Relaxed structures: C2/m Nb2Se(001) on P-3m1 BaMg2P2(10-11)

3 cells of Nb2Se(001) on 2 of BaMg2P2(10-11), with [130] along [1-210]; the film is strained by +4.0% and −1.6% in the plane and −0.8% along its normal. The learned potential PET-MAD placed the film on the substrate, for up to three pairs of terminations. DFT then relaxed up to 6 Å on each side of the interface, with the rest of the substrate held and the rest of the film rigid, and the same atoms of each slab alone.

The interface (14 Ba, 28 Mg, 48 Nb, 28 P and 24 Se atoms), relaxed in r2SCAN+rVV10:
142
Lattice="-8.7 0 0 -2.175 -8.4632 0 0 0 53.76" pbc="T T F"
Mg -6.524 -5.278 7.021
Mg -2.175 -5.278 7.021
P -8.698 -4.054 7.414
P -4.348 -4.054 7.414
Ba -6.522 -1.567 7.523
Ba -2.172 -1.567 7.523
P -6.525 -7.644 7.864
P -2.175 -7.644 7.864
Mg -8.699 -6.472 8.688
Mg -4.349 -6.472 8.688
Mg -8.7 -3.612 10.001
Mg -4.35 -3.612 10.001
P -6.526 -2.364 10.755
P -2.175 -2.364 10.755
Ba -6.525 -8.392 11.007
Ba -2.175 -8.392 11.007
P -8.701 -5.937 11.22
P -4.351 -5.937 11.22
Mg -6.525 -4.705 11.965
Mg -2.175 -4.705 11.965
Mg -6.525 -1.924 13.387
Mg -2.175 -1.924 13.387
P -8.7 -0.685 14.174
P -4.35 -0.685 14.174
Ba -8.7 -6.708 14.363
Ba -4.35 -6.708 14.363
P -6.525 -4.267 14.551
P -2.175 -4.267 14.551
Mg -8.7 -3.028 15.338
Mg -4.35 -3.028 15.338
Mg -8.7 -0.247 16.76
Mg -4.35 -0.247 16.76
P -8.7 -7.472 17.547
P -4.35 -7.472 17.547
Ba -6.525 -5.031 17.736
Ba -2.175 -5.031 17.736
P -8.7 -2.59 17.925
P -4.35 -2.59 17.925
Mg -6.525 -1.351 18.712
Mg -2.175 -1.351 18.712
Mg -8.7 -7.033 20.134
Mg -4.35 -7.033 20.134
P -6.525 -5.795 20.92
P -2.175 -5.795 20.92
Ba -8.7 -3.354 21.11
Ba -4.35 -3.354 21.11
P -6.525 -0.913 21.298
P -2.175 -0.913 21.298
Mg -6.525 -8.138 22.085
Mg -2.175 -8.138 22.085
Mg -6.525 -5.356 23.507
Mg -2.175 -5.356 23.507
P -4.334 -4.094 24.216
P -8.721 -4.127 24.305
Ba -6.538 -1.66 24.457
Ba -2.169 -1.661 24.521
P -6.54 -7.703 24.696
P -2.166 -7.718 24.701
Mg -4.331 -6.471 25.375
Mg -8.726 -6.465 25.469
Mg -4.374 -3.639 26.755
Mg -8.705 -3.592 26.861
P -6.506 -2.394 27.538
P -4.381 -6.03 27.838
Ba -6.505 -8.427 27.876
P -2.22 -2.467 27.877
P -8.7 -5.957 28.101
Ba -8.669 -0.081 28.144
Mg -2.269 -4.907 28.473
Mg -6.457 -4.702 28.531
Se -8.338 -2.945 30.747
Nb -2.247 -2.611 30.732
Nb -8.721 -5.585 30.809
Se -1.819 -0.022 30.822
Se -6.094 -5.73 30.921
Nb -6.617 -8.322 31.069
Se -9.265 -8.164 31.187
Se -2.661 -5.243 31.211
Se -4.866 -2.481 31.171
Nb -6.699 -3.852 32.845
Nb -8.836 -1.091 32.834
Nb -4.469 -6.694 32.874
Nb -9.639 -3.91 32.988
Nb -3.09 -1.123 33.031
Nb -7.485 -6.73 33.069
Nb -10.31 -6.718 33.188
Nb -3.79 -3.881 33.194
Nb -5.959 -1.086 33.189
Nb -3.5 -8.159 35.102
Nb -5.679 -5.334 35.11
Nb -7.863 -2.52 35.099
Nb -6.332 -8.117 35.288
Nb -8.507 -5.296 35.288
Nb -1.982 -2.475 35.288
Nb -9.301 -8.132 35.498
Nb -2.776 -5.31 35.498
Nb -4.951 -2.489 35.498
Se -4.583 -6.746 37.08
Se -6.758 -3.925 37.08
Se -8.933 -1.104 37.08
Se -9.844 -6.335 37.477
Se -3.319 -3.514 37.477
Se -5.494 -0.693 37.477
Nb -7.205 -6.541 37.615
Nb -9.38 -3.72 37.615
Nb -2.855 -0.899 37.615
Nb -9.127 -5.736 39.934
Nb -2.602 -2.915 39.934
Nb -4.777 -0.094 39.934
Se -6.491 -5.94 40.073
Se -8.666 -3.119 40.073
Se -2.141 -0.298 40.073
Se -9.577 -8.348 40.472
Se -3.051 -5.527 40.472
Se -5.227 -2.706 40.472
Nb -4.869 -6.964 42.052
Nb -7.044 -4.143 42.052
Nb -0.519 -1.322 42.052
Nb -7.831 -6.98 42.262
Nb -1.306 -4.159 42.262
Nb -3.481 -1.338 42.262
Nb -1.967 -6.928 42.431
Nb -4.142 -4.107 42.431
Nb -6.317 -1.286 42.431
Nb -3.791 -8.364 44.341
Nb -5.966 -5.542 44.341
Nb -8.141 -2.721 44.341
Nb -6.676 -8.345 44.515
Nb -8.851 -5.524 44.515
Nb -2.326 -2.703 44.515
Nb -9.652 -8.405 44.753
Nb -3.127 -5.584 44.753
Nb -5.302 -2.763 44.753
Se -4.899 -6.974 46.338
Se -7.074 -4.153 46.338
Se -0.549 -1.332 46.338
Nb -7.527 -6.755 46.532
Nb -9.702 -3.934 46.532
Nb -3.177 -1.113 46.532
Se -10.158 -6.541 46.776
Se -3.632 -3.72 46.776
Se -5.807 -0.899 46.776

The strained slab of C2/m Nb2Se(001) alone (48 Nb and 24 Se atoms), relaxed in r2SCAN+rVV10:
72
Lattice="-8.7 0 0 -2.175 -8.4632 0 0 0 30.24" pbc="T T F"
Se -6.155 -5.72 7.094
Se -8.33 -2.9 7.094
Se -1.805 -0.079 7.094
Nb -6.597 -8.317 7.343
Nb -8.772 -5.497 7.343
Nb -2.247 -2.675 7.343
Se -9.239 -8.109 7.517
Se -2.713 -5.287 7.518
Se -4.889 -2.466 7.518
Nb -4.485 -6.68 9.154
Nb -6.66 -3.859 9.154
Nb -8.835 -1.038 9.154
Nb -7.455 -6.729 9.371
Nb -9.63 -3.908 9.371
Nb -3.105 -1.087 9.371
Nb -10.32 -6.702 9.525
Nb -3.795 -3.881 9.525
Nb -5.97 -1.06 9.525
Nb -3.494 -8.146 11.438
Nb -5.669 -5.325 11.438
Nb -7.844 -2.504 11.438
Nb -6.319 -8.103 11.628
Nb -8.495 -5.282 11.628
Nb -1.969 -2.461 11.628
Nb -9.289 -8.117 11.838
Nb -2.764 -5.296 11.838
Nb -4.939 -2.475 11.838
Se -4.57 -6.732 13.42
Se -6.745 -3.911 13.42
Se -8.92 -1.09 13.42
Se -9.832 -6.321 13.817
Se -3.307 -3.5 13.817
Se -5.482 -0.679 13.817
Nb -7.193 -6.527 13.955
Nb -9.368 -3.706 13.955
Nb -2.843 -0.885 13.955
Nb -9.115 -5.722 16.274
Nb -2.59 -2.901 16.274
Nb -4.764 -0.08 16.274
Se -6.479 -5.926 16.413
Se -8.654 -3.105 16.413
Se -2.129 -0.284 16.413
Se -9.564 -8.334 16.812
Se -3.039 -5.513 16.812
Se -5.214 -2.692 16.812
Nb -4.856 -6.95 18.392
Nb -7.031 -4.129 18.392
Nb -0.506 -1.308 18.392
Nb -7.819 -6.966 18.602
Nb -1.294 -4.145 18.602
Nb -3.469 -1.324 18.602
Nb -1.955 -6.915 18.771
Nb -4.13 -4.093 18.771
Nb -6.305 -1.272 18.771
Nb -3.778 -8.35 20.681
Nb -5.953 -5.528 20.681
Nb -8.128 -2.707 20.681
Nb -6.664 -8.331 20.855
Nb -8.839 -5.51 20.855
Nb -2.314 -2.689 20.855
Nb -9.64 -8.391 21.093
Nb -3.115 -5.57 21.093
Nb -5.29 -2.749 21.093
Se -4.887 -6.96 22.678
Se -7.062 -4.139 22.678
Se -0.537 -1.318 22.678
Nb -7.515 -6.741 22.872
Nb -9.69 -3.92 22.872
Nb -3.165 -1.099 22.872
Se -10.145 -6.527 23.116
Se -3.62 -3.706 23.116
Se -5.795 -0.885 23.116
